Crystal record: Mn2Ti3AlS8 (R-3m)

Mn2Ti3AlS8 was built from Mn2Cr3AlS8 (R-3m; itself a constructed crystal) by replacing Cr by Ti.

Structure relaxed by r2SCAN in our DFT code. Also run on that structure: PBEsol+SOC (VASP). Relaxed separately: PBEsol (our DFT code).

Computing times, on virtual CPUs of a shared AMD EPYC server
Method | k-points | One run
r2SCAN (our DFT code) | 5×5×5 | 94 s on 1 CPU
r2SCAN (VASP) | 5×5×5 | not given
PBEsol (our DFT code) | 5×5×5 | 71 s on 1 CPU
PBEsol+SOC (VASP) | 5×5×5 | not given
r2SCAN+rVV10 (our DFT code) | 5×5×5 | 62 s on 1 CPU
HSE06 (our DFT code) | 5×5×5 | 78 s on 12 CPUs
HISS (our DFT code) | 5×5×5 | 87 s on 12 CPUs
PBEsol+DMFT (w2dynamics) | 6×6×6 | not given
One run is the wall time to compute the 14-atom cell from scratch, at fixed geometry with those k-points, plus any analysis of its bands, orbitals and charges, which differs between methods. DMFT's k-points and times are for primitive cells, which can have fewer atoms, and one run covers its bands and all the iterations of its loop.

r2SCAN tends to overstate a metal's moments. The formation energy's elemental references include antiferromagnetic fcc Mn and the S8 molecule. The density of states is a broadened average over interpolated bands, and can be 20% or more from the value at the Fermi level itself. Bulk Mn2Ti3AlS8 was computed with one antiparallel order, which can lower its symmetry. At its relaxed geometry under PBEsol, the parallel order ends within 15 meV per magnetic atom, so the true order is left open.

data_Mn2Ti3AlS8
_symmetry_space_group_name_H-M 'R-3m'
_symmetry_Int_Tables_number 166
_cell_length_a 7.187
_cell_length_b 7.187
_cell_length_c 17.974
_cell_angle_alpha 90
_cell_angle_beta 90
_cell_angle_gamma 120
loop_
_atom_site_label
_atom_site_fract_x
_atom_site_fract_y
_atom_site_fract_z
Al1 0 0 0
S1 0 0 0.242
S2 0.1533 0.3066 0.0839
Ti1 0 0.5 0.5
Mn1 0 0 0.3739

Property | Method and value
Formation energy (eV/atom) | r2SCAN gives −1.406, PBEsol gives −1.126
Spin moment per atom (μB) | r2SCAN gives 0.50, PBEsol gives 0.58, PBEsol+SOC gives 0.53
Volume per atom (Å³) | r2SCAN gives 19.14, PBEsol gives 17.99
Density of states within 0.4 eV of E_F (states/eV per atom) | r2SCAN gives 0.41, PBEsol gives 0.58, PBEsol+SOC gives 0.61

It has no band gap in r2SCAN, and the states at the Fermi level are mainly Ti d. Dynamical mean-field theory (PBEsol+DMFT in w2dynamics; U = 6 eV and J = 0.76 eV on Mn d; U = 3.7 eV and J = 0.57 eV on Ti d; a static U of 3 eV on S p) describes the paramagnet at 600 K. Such results depend on U and J, and some true Mott insulators stay metals. The paramagnet is a metal whose carriers scatter off the localised d electrons of Mn, so no mass enhancement is given. It has unscreened d moments of up to 4.7 μB.

At 0 K, the machine-learned potential PET-OMat-S finds it unstable, with imaginary vibration at the zone centre (down to 51i cm⁻¹).